Relaxed structures from a DFT study of these cases:
- an O vacancy with added 2 F near the interface of amorphous HfO2 on amorphous In2O3
- an O vacancy near the interface of amorphous HfO2 on amorphous In2O3

They can include metastable forms and reference structures, such as a clean host or a free molecule. Learned potentials proposed many of the starting structures, and made any amorphous part.

A periodic cell (F2Hf40In52O157), relaxed in HSE06:
251
Lattice="11 0 0 0 11 0 0 0 26.2338" pbc="T T T"
O 10.882 9.5 0.031
Hf 7.718 8.129 0.245
Hf 5.533 5.536 0.347
O 9.52 7.176 0.307
O 5.801 9.475 0.283
O 10.995 4.547 0.401
O 3.844 6.49 0.545
In 9.841 0.239 0.642
O 1.054 0.857 0.576
In 1.775 5.695 0.624
O 7.743 0.851 0.744
O 2.713 3.686 0.999
O 2.758 9.716 1.115
In 5.733 0.366 1.397
In 0.762 2.906 1.42
In 4.264 8.331 1.415
O 3.786 1.301 1.611
O 6.476 7.168 1.638
O 8.644 9.334 1.702
O 9.904 1.971 1.915
In 10.71 8.339 1.924
In 7.947 2.869 2.04
O 5.566 4.643 2.119
O 1.483 7.246 2.099
In 2.113 0.173 2.463
O 6.117 2.045 2.63
In 4.202 3.098 2.703
O 0.997 4.762 2.899
O 8.287 4.739 2.981
O 0.213 10.176 3.075
O 5.637 10.229 3.232
O 1.352 1.97 3.294
In 6.572 5.932 3.44
O 4.187 7.614 3.395
In 7.468 9.233 3.364
In 10.155 5.35 3.622
In 2.349 6.483 3.809
O 10.055 7.453 3.771
In 10.284 1.481 3.947
O 8.251 2.053 4.108
O 3.48 4.55 4.163
O 7.2 7.587 4.472
O 2.65 10.603 4.531
In 6.327 0.995 4.573
O 4.351 2.062 4.656
In 1.582 3.627 4.656
O 10.441 3.452 4.798
In 4.195 9.101 4.876
O 7.888 10.489 4.938
In 0.776 9.609 5.039
O 2.216 8.071 5.313
O 6.404 5.045 5.414
In 8.291 3.601 5.539
O 1.283 5.602 5.58
O 10.703 0.489 5.699
O 9.216 5.497 5.662
In 8.956 7.523 5.667
In 4.773 3.782 5.813
O 5.074 10.733 6.127
In 3.215 0.914 6.16
O 6.685 2.421 6.22
O 1.822 2.553 6.419
O 10.342 8.922 6.462
O 4.621 7.992 6.662
In 8.987 10.578 6.656
In 10.759 4.948 6.986
In 2.599 6.763 7.011
O 4.156 5.281 7.207
In 5.99 6.388 7.152
O 7.569 7.869 7.195
In 0.342 1.591 7.542
O 4.219 2.45 7.47
O 9.65 3.132 7.452
O 1.897 10.934 7.654
In 6.011 1.433 7.884
In 5.726 9.396 7.881
O 7.402 10.8 8.031
O 1.536 5.025 8.164
O 10.026 6.437 8.282
O 10.109 0.123 8.397
In 2.934 3.621 8.593
O 7.25 5.177 8.627
O 1.646 7.718 8.574
In 0.371 9.328 8.591
O 4.723 0.072 8.918
In 8.235 7.185 9.11
O 5.933 7.712 9.141
In 8.703 3.505 9.341
O 1.466 2.19 9.36
O 6.7 2.401 9.589
In 2.672 0.347 9.662
In 0.618 6.1 9.684
O 9.565 8.854 9.689
In 8.623 10.812 9.992
O 4.06 4.385 10.13
In 6.032 4.377 10.129
O 10.37 4.423 10.082
O 1.285 10.018 10.454
O 9.321 1.825 10.651
O 6.753 10.027 10.734
In 5.492 0.685 10.898
In 0.322 2.896 11.093
In 5.556 8.2 11.127
F 4.003 9.841 11.073
O 3.614 1.494 11.183
O 7.934 7.283 11.214
O 3.603 7.267 11.314
O 7.721 4.262 11.369
O 0.528 7.169 11.44
O 1.636 4.66 11.537
F 5.753 5.912 11.748
In 9.74 8.28 11.791
In 2.127 8.623 11.754
In 3.57 5.342 11.987
O 9.047 10.278 12.067
In 8.236 2.547 12.431
O 6.707 1.121 12.48
O 0.959 1.605 12.717
In 7.805 5.862 12.758
O 10.21 3.706 12.901
In 0.26 5.509 12.938
In 3.042 2.26 13.044
O 4.476 3.731 13.075
O 5.836 8.685 13.159
In 10.536 0.016 13.274
O 0.187 9.062 13.315
In 7.238 10.23 13.255
O 9.574 6.804 13.388
O 3.067 8.997 13.572
O 9.28 1.555 14
O 7.198 3.431 14.172
O 1.634 3.909 14.214
O 4.01 6.061 14.163
O 6.761 5.984 14.516
O 3.669 0.99 14.553
Hf 0.124 2.66 14.595
O 0.806 6.421 14.741
Hf 4.511 8.076 14.695
O 8.71 9.237 14.706
Hf 5.424 4.308 14.797
In 2.252 10.413 14.807
O 0.532 0.555 15.11
Hf 10.469 8.041 15.107
O 6.919 0.345 15.153
Hf 2.452 5.503 15.527
Hf 7.956 2.195 15.624
O 9.685 3.619 15.665
O 1.209 8.841 15.738
O 6.153 8.381 15.818
O 3.62 3.853 15.921
O 3.867 9.76 16.06
Hf 4.936 0.609 16.182
O 5.918 2.594 16.265
O 9.246 6.513 16.253
O 3.342 7.191 16.315
Hf 7.179 6.836 16.414
Hf 8.104 10.066 16.492
O 9.166 0.823 16.589
O 0.909 2.452 16.596
O 5.744 5.35 16.662
O 10.057 9.36 16.908
Hf 9.401 4.735 17.293
Hf 0.114 0.767 17.391
O 1.772 5.056 17.372
Hf 2.285 8.528 17.39
O 8.045 3.229 17.482
O 6.255 10.7 17.466
O 3.676 1.164 17.612
Hf 2.59 3.121 17.644
O 7.83 8.362 17.744
O 1.534 10.414 17.892
Hf 6.251 3.99 17.99
O 0.68 7.487 18.144
O 7.652 5.618 18.236
O 4.416 3.442 18.557
O 10.629 4.448 18.781
Hf 9.931 8.609 18.818
O 8.491 10.361 18.823
O 1.525 1.679 18.942
O 10.114 1.532 19.043
Hf 6.58 9.667 19.119
O 3.203 9.048 19.196
Hf 2.942 0.152 19.377
Hf 1.221 5.823 19.371
O 5.851 7.838 19.401
O 2.15 3.892 19.634
O 3.149 6.291 19.577
O 9.052 7.19 19.91
O 4.989 10.724 19.914
Hf 0.261 2.918 20.129
O 6.152 4.455 20.078
Hf 7.153 6.389 20.226
O 10.509 9.88 20.258
Hf 8.968 0.573 20.434
Hf 4.112 3.65 20.528
Hf 4.034 7.675 20.526
O 7.233 1.778 20.619
O 0.5 7.408 20.655
O 3.683 1.688 20.792
O 7.205 10.22 21.061
O 0.3 4.893 21.178
O 1.945 10.73 21.215
O 9.621 2.446 21.342
O 8.441 5.117 21.297
Hf 5.653 0.755 21.545
O 5.484 6.643 21.517
Hf 0.855 9.079 21.747
Hf 7.453 3.477 21.844
Hf 9.913 6.516 21.85
O 1.119 2.453 21.989
O 3.219 4.698 21.978
O 7.812 7.561 22.023
O 5.393 2.835 22.145
O 2.784 8.057 22.058
O 9.343 0.09 22.381
O 10.018 8.496 22.656
O 4.277 10.923 22.741
Hf 2.504 1.06 22.815
Hf 8.053 9.535 22.894
Hf 1.339 4.432 23.008
O 6.463 4.774 23.201
O 0.676 6.441 23.188
Hf 10.255 1.753 23.282
Hf 6.473 6.797 23.394
O 6.799 0.297 23.525
O 8.233 2.747 23.511
Hf 4.442 4.393 23.631
O 6.157 8.827 23.637
O 0.849 0.572 23.819
O 3.022 2.809 23.822
O 1.145 9.009 23.847
O 9.26 6.242 23.931
O 10.783 3.619 23.993
O 4.561 6.431 23.991
Hf 2.61 7.295 24.03
O 2.516 5.211 24.485
Hf 5.031 10.294 24.554
Hf 10.468 7.852 24.712
O 8.573 8.979 24.81
O 3.162 0.445 24.88
O 3.503 8.925 24.923
O 9.389 1.089 25.02
Hf 7.464 1.737 25.107
In 9.433 4.678 25.304
O 6.882 6.557 25.428
O 4.986 3.904 25.532
Hf 1.774 10.126 25.547
O 5.507 1.127 25.591
O 1.255 7.308 25.613
In 3.569 2.255 25.89
O 7.898 3.541 26.179

A periodic cell (F2Hf40In52O157), relaxed in HSE06:
251
Lattice="11 0 0 0 11 0 0 0 26.2338" pbc="T T T"
O 10.903 9.492 0.045
Hf 7.731 8.172 0.228
O 5.868 9.486 0.217
Hf 5.492 5.56 0.323
O 9.533 7.157 0.271
O 0.056 4.56 0.387
In 9.886 0.253 0.606
O 1.097 0.833 0.579
O 3.855 6.56 0.636
O 7.78 0.851 0.73
In 1.796 5.745 0.675
O 2.754 3.702 1.002
O 2.84 9.677 1.134
In 5.77 0.363 1.363
In 0.806 2.914 1.424
O 3.816 1.297 1.597
In 4.414 8.379 1.582
O 6.49 7.263 1.718
O 8.667 9.286 1.722
O 9.946 1.972 1.89
In 7.984 2.859 2.025
In 10.693 8.329 1.963
O 5.608 4.642 2.077
O 1.46 7.24 2.185
In 2.158 0.141 2.465
O 6.147 2.026 2.623
In 4.226 3.109 2.68
O 1.022 4.725 2.902
O 8.355 4.755 2.88
O 0.25 10.139 3.093
O 5.622 10.09 3.079
O 1.385 1.934 3.283
In 6.647 5.878 3.415
In 7.438 9.086 3.354
O 4.225 7.583 3.529
In 10.188 5.297 3.659
O 10.019 7.398 3.801
In 10.316 1.441 3.912
In 2.391 6.462 3.864
O 8.289 2.046 4.088
O 3.508 4.548 4.165
In 6.343 0.953 4.51
O 2.675 10.527 4.512
O 4.323 2.063 4.598
In 1.631 3.586 4.648
O 7.193 7.498 4.596
O 10.49 3.401 4.805
O 7.913 10.455 4.81
In 4.237 9.054 5.026
In 0.832 9.566 5.061
O 6.448 4.903 5.328
O 2.281 8.023 5.433
In 8.331 3.491 5.609
O 1.298 5.547 5.61
O 10.719 0.432 5.658
O 9.236 5.4 5.713
In 9.007 7.427 5.729
In 4.799 3.681 5.826
O 5.092 10.807 5.971
In 3.213 0.881 6.093
O 6.691 2.32 6.212
O 1.837 2.494 6.407
O 10.361 8.862 6.455
In 9.005 10.52 6.545
O 4.764 7.982 6.826
In 6.085 6.272 6.946
In 10.812 4.794 7.023
In 2.621 6.652 7.076
O 4.246 5.231 7.168
O 7.604 7.673 7.343
O 9.652 2.98 7.418
In 0.349 1.493 7.512
O 4.261 2.335 7.496
O 1.86 10.838 7.553
In 5.998 1.123 7.74
O 7.409 10.507 7.845
O 1.644 4.912 8.183
O 10.226 6.441 8.189
In 5.909 9.055 8.254
O 10.078 0.033 8.357
O 7.39 4.919 8.419
O 1.717 7.651 8.646
In 0.306 9.175 8.58
In 3.008 3.476 8.673
O 4.654 10.819 8.797
In 8.435 6.891 9.118
O 1.471 2.092 9.334
In 8.585 3.249 9.311
O 5.91 7.083 9.392
In 2.635 0.201 9.534
O 7.032 1.623 9.522
In 0.703 5.978 9.705
O 9.51 8.761 9.688
O 10.31 4.308 9.857
In 8.528 10.757 9.864
In 6.066 4.995 10.01
O 4.202 4.271 10.152
O 6.626 9.609 10.302
O 1.246 9.948 10.42
In 5.491 0.397 10.717
O 9.42 1.674 10.776
O 3.653 1.335 11.02
In 0.242 2.892 11.013
F 3.981 9.666 11.041
O 7.549 3.994 11.151
O 8.193 6.774 11.185
In 5.456 7.998 11.25
O 1.593 4.614 11.414
O 0.492 7.116 11.421
O 3.514 7.134 11.415
In 9.665 8.192 11.77
In 2.049 8.574 11.772
In 3.553 5.185 11.965
F 5.778 5.838 11.999
O 8.86 10.162 12.045
In 7.965 2.284 12.27
O 6.545 0.783 12.409
O 0.942 1.735 12.671
O 9.986 3.962 12.842
In 8.154 5.366 12.837
In 3.112 2.031 12.866
In 0.338 5.537 12.942
In 10.467 0.077 13.089
O 4.323 3.648 13.135
O 5.797 8.647 13.178
O 0.151 9.134 13.224
O 9.615 6.854 13.464
In 7.23 10.096 13.461
O 3.015 9.013 13.561
O 9.23 1.612 13.871
O 7.122 3.383 13.957
O 1.458 4.071 14.237
O 4.078 6.046 14.232
O 3.636 0.945 14.515
Hf 0.072 2.695 14.571
O 7.006 5.85 14.553
O 0.934 6.582 14.641
Hf 4.425 8.09 14.735
Hf 5.398 4.356 14.762
In 2.162 10.418 14.796
O 8.708 9.231 14.856
O 0.46 0.586 14.979
Hf 10.472 8.01 15.026
O 6.922 0.399 15.166
Hf 7.927 2.288 15.544
Hf 2.437 5.523 15.535
O 9.619 3.689 15.6
O 6.089 8.34 15.793
O 1.118 8.896 15.774
O 3.572 3.868 15.908
O 3.822 9.791 16.052
Hf 4.896 0.632 16.161
O 5.899 2.681 16.166
O 9.36 6.585 16.288
Hf 7.223 6.875 16.348
O 3.279 7.238 16.322
O 9.145 0.996 16.539
O 0.874 2.454 16.528
O 5.71 5.43 16.615
Hf 8.146 10.213 16.59
O 10.134 9.746 17.118
Hf 9.392 4.773 17.28
Hf 0.068 0.753 17.395
O 7.994 3.298 17.424
O 1.712 5.088 17.358
Hf 2.252 8.585 17.408
O 6.206 10.705 17.436
O 3.683 1.227 17.589
Hf 2.549 3.141 17.618
O 7.908 8.433 17.703
Hf 6.213 4.074 17.944
O 1.611 10.488 17.858
O 7.647 5.681 18.184
O 0.65 7.549 18.165
O 4.383 3.508 18.522
O 10.597 4.467 18.78
Hf 9.935 8.654 18.838
O 8.38 10.478 18.839
O 1.507 1.714 18.917
O 10.105 1.544 19.041
Hf 6.528 9.71 19.125
O 3.204 9.075 19.205
Hf 2.934 0.193 19.376
Hf 1.194 5.854 19.377
O 5.849 7.862 19.386
O 2.124 3.926 19.617
O 3.125 6.315 19.572
O 9.038 7.218 19.91
O 4.974 10.787 19.898
O 6.136 4.507 20.037
Hf 0.251 2.945 20.122
Hf 7.147 6.424 20.217
O 10.472 9.917 20.27
Hf 8.934 0.625 20.442
Hf 4.094 3.692 20.502
Hf 4.025 7.687 20.528
O 7.212 1.818 20.62
O 0.489 7.448 20.669
O 3.666 1.734 20.779
O 7.163 10.242 21.074
O 0.293 4.934 21.171
O 1.936 10.759 21.195
O 9.607 2.488 21.328
O 8.428 5.148 21.288
O 5.487 6.677 21.528
Hf 5.639 0.795 21.552
Hf 7.445 3.51 21.841
Hf 0.85 9.115 21.763
Hf 9.891 6.553 21.855
O 1.11 2.493 21.982
O 3.21 4.728 21.967
O 7.814 7.589 22.017
O 5.378 2.881 22.127
O 2.777 8.069 22.055
O 9.319 0.13 22.378
O 10.018 8.533 22.663
O 4.267 10.948 22.731
Hf 2.491 1.082 22.817
Hf 8.046 9.565 22.89
Hf 1.323 4.464 23.01
O 6.466 4.793 23.206
O 0.646 6.464 23.218
Hf 10.252 1.79 23.268
Hf 6.504 6.807 23.41
O 6.789 0.316 23.517
O 8.217 2.747 23.485
Hf 4.437 4.41 23.617
O 6.17 8.835 23.632
O 0.831 0.593 23.776
O 3.023 2.822 23.823
O 9.216 6.277 23.92
O 1.159 9.026 23.852
O 10.76 3.661 23.984
O 4.588 6.441 24.032
Hf 2.626 7.312 24.031
O 2.525 5.235 24.468
Hf 5.045 10.304 24.545
Hf 10.483 7.873 24.713
O 8.593 9.017 24.812
O 3.154 0.441 24.882
O 3.53 8.933 24.89
O 9.405 1.115 25.004
Hf 7.482 1.76 25.101
In 9.454 4.75 25.347
O 4.979 3.928 25.521
O 6.879 6.579 25.469
O 5.518 1.151 25.58
O 1.295 7.351 25.631
Hf 1.828 10.078 25.595
In 3.578 2.252 25.886
O 7.936 3.544 26.164
